Relaxed structures: I-42m Cu2HgGeS4(110) on Pnma Ca2Ge(011)

2 cells of Cu2HgGeS4(110) on 1 of Ca2Ge(011), with [1-10] along [100]; the film is strained by −1.9% and −2.2% in the plane and +1.8% along its normal. The learned potential PET-MAD placed the film on the substrate, for up to three pairs of terminations. DFT then relaxed up to 6 Å on each side of the interface, with the rest of the substrate held and the rest of the film rigid, and the same atoms of each slab alone.

The interface (48 Ca, 24 Cu, 36 Ge, 12 Hg and 48 S atoms), relaxed in r2SCAN+rVV10:
168
Lattice="7.6155 0 0 0 10.2095 0 0 0 64" pbc="T T F"
Ca 3.221 3.78 7.757
Ca 0.574 8.887 7.764
Ca 6.296 1.536 8.46
Ca 5.124 6.643 8.459
Ge 1.701 1.372 8.708
Ge 2.105 6.477 8.706
Ge 5.499 4.047 9.841
Ge 5.92 9.154 9.843
Ca 0.832 4.005 9.889
Ca 2.976 9.109 9.885
Ca 3.775 2.023 11.115
Ca 0.034 7.133 11.119
Ca 0.181 0.772 11.594
Ca 3.627 5.876 11.593
Ca 6.441 3.888 12.737
Ca 4.983 8.993 12.737
Ge 1.877 3.675 12.851
Ge 1.931 8.78 12.851
Ge 5.685 1.345 14.1
Ge 5.738 6.449 14.1
Ca 2.633 1.132 14.213
Ca 1.175 6.237 14.213
Ca 3.948 4.218 15.296
Ca 7.475 9.322 15.296
Ca 0.141 3.081 15.905
Ca 3.667 8.185 15.905
Ca 4.983 1.061 16.988
Ca 6.441 6.166 16.988
Ge 1.931 0.849 17.101
Ge 1.877 5.954 17.101
Ge 5.685 3.623 18.35
Ge 5.738 8.728 18.35
Ca 2.633 3.411 18.464
Ca 1.175 8.515 18.464
Ca 7.475 1.391 19.547
Ca 3.948 6.496 19.547
Ca 3.667 0.254 20.156
Ca 0.141 5.359 20.156
Ca 4.983 3.339 21.238
Ca 6.441 8.444 21.238
Ge 1.931 3.127 21.352
Ge 1.877 8.232 21.352
Ge 5.738 0.796 22.601
Ge 5.685 5.901 22.601
Ca 1.175 0.584 22.715
Ca 2.633 5.689 22.715
Ca 7.475 3.669 23.797
Ca 3.948 8.774 23.797
Ca 3.667 2.532 24.407
Ca 0.141 7.637 24.407
Ca 6.441 0.513 25.489
Ca 4.983 5.617 25.489
Ge 1.877 0.3 25.603
Ge 1.931 5.405 25.603
Ca 1.156 2.859 26.884
Ge 5.738 3.075 26.852
Ca 2.641 7.958 26.906
Ge 5.685 8.179 26.852
Ca 3.866 0.89 28.091
Ca 7.484 5.913 28.151
Ca 3.509 4.786 28.65
Ca 0.257 9.883 28.681
Ca 6.563 2.687 29.626
Ge 1.914 2.536 29.69
Ge 1.861 7.613 29.748
Ca 4.867 7.884 29.686
Ge 5.816 5.2 30.73
Ge 5.63 0.238 31.085
Ca 2.731 9.791 31.567
Cu 2.776 6.734 31.719
Ca 4.013 2.794 31.938
Ca 0.819 4.143 32.053
Ca 7.306 7.768 32.054
S 4.865 6.402 32.538
Cu 6.658 1.791 32.684
S 1.317 1.42 32.838
Hg 5.043 0.209 33.874
Hg 1.551 6.238 33.979
S 6.735 3.608 34.247
S 3.185 3.783 34.402
S 2.985 8.96 34.444
Ge 5.005 5.016 34.459
S 7.145 8.926 34.582
Ge 1.243 0.134 34.672
S 5.068 6.468 36.15
Cu 6.875 2.647 36.345
S 1.234 1.53 36.362
Cu 3.218 2.614 36.375
Cu 3.159 7.698 36.376
Cu 6.958 7.664 36.445
S 5.049 1.293 36.483
S 1.249 6.47 36.595
Ge 5.059 0.028 38.365
Hg 1.252 0.058 38.365
S 2.974 3.723 38.366
S 7.146 3.719 38.366
Ge 1.251 5.132 38.365
Hg 5.06 5.163 38.365
S 3.338 8.824 38.366
S 6.782 8.828 38.366
S 5.058 1.395 40.138
S 1.25 6.5 40.138
Cu 3.153 2.604 40.343
Cu 6.959 2.604 40.343
Cu 3.151 7.709 40.343
Cu 6.961 7.709 40.343
S 1.25 1.396 40.547
S 5.058 6.501 40.547
Ge 1.251 0.028 42.318
Hg 5.06 0.058 42.318
S 3.338 3.719 42.318
S 6.782 3.723 42.318
Ge 5.059 5.132 42.318
Hg 1.252 5.163 42.318
S 2.974 8.828 42.318
S 7.146 8.824 42.318
S 1.25 1.395 44.09
S 5.058 6.5 44.09
Cu 3.151 2.604 44.295
Cu 6.961 2.604 44.295
Cu 3.153 7.709 44.295
Cu 6.959 7.709 44.295
S 5.058 1.396 44.499
S 1.25 6.501 44.499
Ge 5.059 0.028 46.27
Hg 1.252 0.058 46.27
S 2.974 3.723 46.27
S 7.146 3.719 46.27
Ge 1.251 5.132 46.27
Hg 5.06 5.163 46.27
S 3.338 8.824 46.27
S 6.782 8.828 46.27
S 5.058 1.395 48.042
S 1.25 6.5 48.042
Cu 3.153 2.604 48.247
Cu 6.959 2.604 48.247
Cu 3.151 7.709 48.247
Cu 6.961 7.709 48.247
S 1.25 1.396 48.451
S 5.058 6.501 48.451
Ge 1.251 0.028 50.222
Hg 5.06 0.058 50.222
S 3.338 3.719 50.222
S 6.782 3.723 50.222
Ge 5.059 5.132 50.222
Hg 1.252 5.163 50.222
S 2.974 8.828 50.222
S 7.146 8.824 50.222
S 1.222 1.436 51.96
S 5.03 6.541 51.96
Cu 3.19 2.527 52.138
Cu 6.998 7.632 52.138
Cu 6.932 2.684 52.27
Cu 3.124 7.789 52.27
S 5.083 1.33 52.45
S 1.275 6.435 52.45
Hg 5.324 4.83 53.749
Hg 1.516 9.934 53.749
S 3.036 3.786 54.042
S 6.844 8.891 54.042
Ge 5.057 0.05 54.348
S 7.287 3.562 54.341
Ge 1.25 5.154 54.348
S 3.48 8.667 54.341
Cu 3.827 2.457 55.479
Cu 0.019 7.562 55.479
S 5.174 1.048 56.26
S 1.366 6.152 56.26

The strained slab of I-42m Cu2HgGeS4(110) alone (24 Cu, 12 Ge, 12 Hg and 48 S atoms), relaxed in r2SCAN+rVV10:
96
Lattice="7.6155 0 0 0 10.2095 0 0 0 38.4" pbc="T T F"
S 1.362 1.054 7.232
S 5.173 6.159 7.234
Cu 0.005 2.466 8.007
Cu 3.812 7.569 8.005
Ge 1.232 0.066 9.145
Ge 5.042 5.17 9.146
S 3.471 3.569 9.16
S 7.277 8.674 9.161
S 6.818 3.787 9.44
S 3.007 8.889 9.437
Hg 1.493 4.815 9.731
Hg 5.296 9.918 9.73
S 1.272 1.322 11.049
S 5.078 6.427 11.05
Cu 3.128 2.664 11.225
Cu 6.934 7.768 11.225
Cu 6.997 2.539 11.337
Cu 3.189 7.646 11.336
S 5.035 1.425 11.525
S 1.226 6.531 11.525
Hg 1.245 0.048 13.272
Ge 5.052 0.018 13.272
S 2.967 3.713 13.273
S 7.139 3.709 13.272
Ge 1.244 5.123 13.272
Hg 5.053 5.153 13.272
S 3.332 8.814 13.272
S 6.775 8.818 13.273
S 5.051 1.385 15.044
S 1.244 6.49 15.044
Cu 3.147 2.595 15.249
Cu 6.952 2.595 15.25
Cu 3.144 7.699 15.25
Cu 6.955 7.699 15.249
S 1.244 1.387 15.453
S 5.051 6.491 15.453
Ge 1.244 0.018 17.224
Hg 5.053 0.048 17.224
S 3.332 3.709 17.224
S 6.775 3.713 17.225
Ge 5.052 5.123 17.224
Hg 1.245 5.153 17.224
S 2.967 8.818 17.225
S 7.139 8.814 17.224
S 1.244 1.385 18.996
S 5.051 6.49 18.996
Cu 3.144 2.595 19.202
Cu 6.955 2.595 19.201
Cu 3.147 7.699 19.201
Cu 6.952 7.699 19.202
S 5.051 1.387 19.405
S 1.244 6.491 19.405
Hg 1.245 0.048 21.176
Ge 5.052 0.018 21.176
S 2.967 3.713 21.177
S 7.139 3.709 21.177
Ge 1.244 5.123 21.176
Hg 5.053 5.153 21.176
S 3.332 8.814 21.177
S 6.775 8.818 21.177
S 5.051 1.385 22.948
S 1.244 6.49 22.948
Cu 3.147 2.595 23.153
Cu 6.952 2.595 23.154
Cu 3.144 7.699 23.154
Cu 6.955 7.699 23.153
S 1.244 1.387 23.357
S 5.051 6.491 23.357
Ge 1.244 0.018 25.128
Hg 5.053 0.048 25.128
S 3.332 3.709 25.128
S 6.775 3.713 25.129
Ge 5.052 5.123 25.128
Hg 1.245 5.153 25.128
S 2.967 8.818 25.129
S 7.139 8.814 25.128
S 1.216 1.426 26.867
S 5.023 6.531 26.867
Cu 3.184 2.518 27.044
Cu 6.991 7.622 27.044
Cu 6.925 2.675 27.176
Cu 3.117 7.78 27.176
S 5.076 1.321 27.357
S 1.268 6.425 27.357
Hg 5.317 4.82 28.655
Hg 1.51 9.925 28.655
S 3.029 3.777 28.948
S 6.837 8.881 28.948
S 7.281 3.553 29.248
S 3.473 8.658 29.248
Ge 5.051 0.04 29.254
Ge 1.243 5.145 29.254
Cu 3.82 2.448 30.385
Cu 0.013 7.552 30.385
S 5.167 1.038 31.166
S 1.36 6.143 31.166
